Relaxed structures: Fm-3m YSb(100) on C2/c Bi2Se3O10(110)

7 cells of YSb(100) on 2 of Bi2Se3O10(110), with [01-3] along [1-12]; the film is strained by +1.7% and −4.0% in the plane and +0.5% along its normal. The learned potential PET-MAD placed the film on the substrate, for up to three pairs of terminations. DFT then relaxed up to 6 Å on each side of the interface, with the rest of the substrate held and the rest of the film rigid, and the same atoms of each slab alone.

The interface (24 Bi, 120 O, 28 Sb, 36 Se and 28 Y atoms), relaxed in r2SCAN+rVV10:
236
Lattice="4.9895 8.1587 0 -11.0677 8.1587 0 0 0 44.8" pbc="T T F"
O -1.883 3.969 6.626
O -4.922 12.128 6.626
Se -0.945 5.338 7.049
Se -3.984 13.496 7.049
O 0.618 4.829 7.245
O -2.421 12.988 7.245
O -4.752 4.721 7.904
O -7.791 12.88 7.904
Se -5.075 6.401 8.059
Se 2.954 6.401 8.059
O -9.153 8.04 8.399
O -1.125 8.04 8.399
O -6.527 8.93 8.398
O 1.502 8.93 8.398
Bi -3.015 3.434 8.502
O -3.564 6.995 8.491
Bi -6.054 11.593 8.502
O -6.603 15.153 8.491
O -1.405 5.194 8.786
O -4.445 13.353 8.786
Se -7.992 8.956 9.124
Se 0.036 8.956 9.124
O -8.399 10.561 9.131
O -0.371 10.561 9.131
O -0.912 2.332 9.183
O -3.951 10.491 9.183
O -5.968 6.279 9.545
O 2.061 6.279 9.545
Bi 1.12 4.25 9.7
Bi -1.919 12.408 9.7
Bi -2.169 6.79 10.216
Bi -5.208 14.948 10.216
O -3.29 4.762 10.504
O -6.329 12.921 10.504
Se -1.027 1.764 10.738
O -8.043 8.4 10.685
O -0.014 8.4 10.685
Se -4.066 9.923 10.738
O -3.909 8.288 10.864
O 4.119 8.288 10.864
O -2.549 2.007 11.321
O -0.056 5.457 11.287
O -5.588 10.165 11.321
O -3.095 13.616 11.287
O 0.163 2.527 11.561
O -5.617 4.169 11.608
O 2.411 4.169 11.608
O -2.877 10.686 11.561
Se -4.022 4.433 12.046
Se -7.061 12.592 12.046
Bi -6.23 7.69 12.126
Bi 1.799 7.69 12.126
O -4.122 6.107 12.565
O -7.161 14.266 12.565
Se -0.033 4.947 12.963
O -9.845 8.015 12.972
O -1.816 8.015 12.972
Se -3.072 13.106 12.963
O -1.692 5.171 13.279
O -7.426 9.191 13.287
O 0.603 9.191 13.287
O -4.731 13.33 13.279
O -7.301 6.347 13.594
O 0.728 6.347 13.594
Se -9.084 9.415 13.603
Se -1.056 9.415 13.603
O -4.996 8.256 14.001
O 3.033 8.256 14.001
Bi -2.931 6.66 14.419
Bi -5.97 14.819 14.419
Se -2.031 1.76 14.589
Se -5.07 9.919 14.589
O -3.677 4.234 14.931
O -6.716 12.392 14.931
O -0.372 1.884 14.956
O -3.411 10.043 14.956
O 1.613 3.772 15.167
O -1.426 11.931 15.167
O -9.01 8.916 15.295
O -0.981 8.916 15.295
Se -5.046 4.407 15.842
Se -8.085 12.566 15.842
O -1.118 5.97 15.885
O -4.157 14.129 15.885
O -5.132 6.05 16.041
O 2.897 6.05 16.041
O -5.831 9.608 16.093
O 2.198 9.608 16.093
Bi -6.946 7.642 16.342
Bi 1.083 7.642 16.342
Bi 0.867 1.933 16.831
Bi -2.172 10.092 16.831
O -0.946 3.525 17.132
O -3.287 8.125 17.079
O 4.742 8.125 17.079
O -3.985 11.684 17.132
Se -1.032 5.168 17.331
O -8 11.764 17.288
O 0.029 11.764 17.288
Se -4.071 13.326 17.331
O -8.136 8.818 17.878
O -0.108 8.818 17.878
O -7.691 5.803 18.006
O 0.337 5.803 18.006
O -2.401 5.341 18.241
O -5.706 7.691 18.216
O 2.323 7.691 18.216
O -5.44 13.5 18.241
Se -4.047 7.815 18.583
Se 3.981 7.815 18.583
Bi -3.147 2.915 18.754
Bi -6.186 11.073 18.754
O -1.083 1.319 19.171
O -4.122 9.478 19.171
O 1.223 3.228 19.578
Se -8.062 8.318 19.57
Se -0.033 8.318 19.57
O -1.816 11.387 19.578
O -4.387 4.404 19.894
O -9.72 8.542 19.885
O -1.692 8.542 19.885
O -7.426 12.563 19.894
Se -6.045 4.628 20.209
Se 1.983 4.628 20.209
O -7.301 9.718 20.201
O 0.728 9.718 20.201
O -1.956 3.468 20.608
O -4.996 11.627 20.608
Bi 0.041 1.947 20.991
Se -4.897 13.37 21.023
Bi -2.997 9.98 21.052
Se -2.098 5.137 21.239
O -3.7 7.7 21.501
O 4.427 7.671 21.624
O -3.343 13.508 21.585
O -0.508 5.356 21.745
O 1.9 4.058 21.858
O 1.756 7.105 21.927
O -1.035 12.213 21.872
O -6.258 7.067 21.988
Se 3.062 7.905 22.516
O 2.899 9.541 22.481
O -5.808 13.225 22.459
O -2.987 4.728 22.624
Se -4.923 7.815 22.622
O -5.141 9.455 22.737
Bi -7.04 11.275 22.812
Bi 0.845 10.943 22.908
O -2.115 9.044 23.447
Bi -6.842 5.295 23.59
Bi 0.919 5.31 23.609
O -8.501 9.704 23.661
O -0.098 3.328 23.828
O -3.305 11.719 23.957
O -7.892 12.891 24.004
O -4.655 7.085 24.064
O 3.241 7.421 24.096
O -5.084 4.097 24.282
O -1.167 6.666 24.473
O 0.292 8.962 24.529
O -2.679 2.986 24.628
Se -1.221 8.314 24.609
Bi -6.163 14.133 24.636
O -5.823 11.5 24.706
O -8.037 7.273 24.788
O -10.467 8.382 24.831
Se -8.851 8.681 24.918
Se -4.254 10.813 25.036
Se -1.037 2.75 25.14
Bi -3.411 4.999 25.59
O -1.946 8.598 26.101
O -1.182 4.137 26.155
O 1.312 4.637 26.219
O -8.499 9.476 26.328
O -6.005 5.109 26.539
Se -1.075 11.517 26.523
O -4.026 11.648 26.498
Se -8.113 12.395 26.468
O -7.356 14.034 26.508
O 0.646 11.242 26.699
Y 0.018 4.565 28.14
Y -2.259 8.078 28.287
Sb 0.775 7.482 28.546
Sb -5.39 8.647 28.476
Sb -0.527 1.623 28.576
Y 3.812 6.875 28.644
Y -8.526 9.115 28.563
Y -4.723 11.523 28.6
Sb -4.201 14.441 28.603
Sb -2.997 5.244 28.695
Y -6.127 5.819 28.689
Y 1.44 10.392 28.698
Sb -1.706 10.914 28.963
Sb -7.874 12.01 28.974
Y -0.506 1.748 31.727
Sb 0.104 4.65 31.745
Y 0.734 7.553 31.702
Sb -2.32 8.194 31.712
Y -5.398 8.741 31.692
Y -4.16 14.565 31.739
Y -2.941 5.265 31.788
Sb -6.045 5.836 31.837
Sb 3.827 6.982 31.809
Sb -8.49 9.326 31.784
Sb 1.395 10.492 31.825
Sb -4.793 11.648 31.806
Y -1.675 11.099 31.953
Y -7.915 12.255 31.958
Sb -0.517 1.751 34.867
Sb -2.966 5.248 34.867
Sb 0.754 7.579 34.867
Sb -5.415 8.745 34.867
Sb -1.696 11.076 34.867
Sb -7.865 12.241 34.867
Sb -4.145 14.572 34.867
Y 0.119 4.663 34.957
Y -6.05 5.829 34.957
Y 3.839 6.994 34.957
Y -2.33 8.16 34.957
Y -8.499 9.325 34.957
Y 1.389 10.491 34.957
Y -4.78 11.657 34.957
Y -0.52 1.751 37.862
Y -2.969 5.247 37.862
Y 0.75 7.578 37.862
Y -5.419 8.744 37.862
Y -1.699 11.075 37.862
Y -7.868 12.241 37.862
Y -4.149 14.572 37.862
Sb 0.118 4.664 38.139
Sb -6.051 5.83 38.139
Sb 3.838 6.995 38.139
Sb -2.331 8.161 38.139
Sb -8.5 9.326 38.139
Sb 1.388 10.492 38.139
Sb -4.781 11.657 38.139

The strained slab of Fm-3m YSb(100) alone (28 Sb and 28 Y atoms), relaxed in r2SCAN+rVV10:
56
Lattice="4.9895 8.1587 0 -11.0677 8.1587 0 0 0 23.04" pbc="T T F"
Sb -0.521 1.674 6.749
Sb -2.971 5.17 6.749
Sb 0.749 7.502 6.749
Sb -5.42 8.667 6.749
Sb -1.701 10.998 6.749
Sb -7.869 12.164 6.75
Sb -4.15 14.495 6.749
Y 0.114 4.588 6.998
Y -6.055 5.753 6.998
Y 3.834 6.919 6.998
Y -2.335 8.084 6.997
Y -8.504 9.25 6.998
Y 1.384 10.415 6.998
Y -4.785 11.581 6.998
Y -0.521 1.674 9.921
Y -2.971 5.17 9.92
Y 0.749 7.502 9.921
Y -5.42 8.667 9.92
Y -1.701 10.998 9.92
Y -7.869 12.164 9.92
Y -4.15 14.495 9.921
Sb 0.114 4.588 10.014
Sb -6.055 5.753 10.014
Sb 3.833 6.919 10.014
Sb -2.335 8.084 10.014
Sb -8.504 9.25 10.014
Sb 1.384 10.415 10.014
Sb -4.785 11.581 10.014
Sb -0.522 1.675 13.023
Sb -2.971 5.171 13.023
Sb 0.748 7.502 13.023
Sb -5.421 8.668 13.023
Sb -1.701 10.999 13.023
Sb -7.87 12.164 13.023
Sb -4.151 14.495 13.023
Y 0.114 4.587 13.113
Y -6.055 5.752 13.113
Y 3.834 6.918 13.113
Y -2.335 8.083 13.113
Y -8.504 9.249 13.113
Y 1.384 10.414 13.113
Y -4.785 11.58 13.113
Y -0.525 1.674 16.018
Y -2.975 5.17 16.018
Y 0.745 7.502 16.018
Y -5.424 8.667 16.018
Y -1.705 10.998 16.018
Y -7.873 12.164 16.018
Y -4.154 14.495 16.018
Sb 0.113 4.587 16.295
Sb -6.056 5.753 16.295
Sb 3.832 6.918 16.295
Sb -2.337 8.084 16.295
Sb -8.505 9.249 16.295
Sb 1.383 10.415 16.295
Sb -4.786 11.58 16.295
